Relaxed structures from a DFT study of gaseous SiH3OO; name: silylperoxyl radical

They can include metastable forms and fragments. An ion may have rearranged or come apart. Learned potentials proposed many of the starting structures.

The neutral form of the molecule with SMILES [SiH3]O[O] (3 H, 2 O and 1 Si atoms, doublet), relaxed in ωB97X-D3(BJ):
6
pbc="F F F"
Si -0.464 0.039 -0.011
O 1.035 -0.759 -0.291
O 1.975 0.066 0.157
H -1.473 -0.92 -0.507
H -0.599 0.28 1.437
H -0.474 1.295 -0.785

The cation of the molecule with SMILES [SiH3]O[O] (3 H, 2 O and 1 Si atoms, charge +1, triplet), relaxed in ωB97X-D3(BJ):
6
pbc="F F F"
Si -0.714 0.159 0.023
O 1.123 -0.644 -0.243
O 2.177 -0.181 0.087
H -1.421 -0.98 -0.565
H -0.654 0.282 1.483
H -0.51 1.364 -0.786

The anion of the molecule with SMILES [SiH3]O[O] (3 H, 2 O and 1 Si atoms, charge -1, singlet), relaxed in ωB97X-D3(BJ):
6
pbc="F F F"
Si -0.163 0.032 0.01
O 1.106 -0.925 -0.532
O 1.552 0.275 0.301
H -0.507 1.375 -0.597
H -0.663 0.018 1.438
H -1.325 -0.775 -0.62
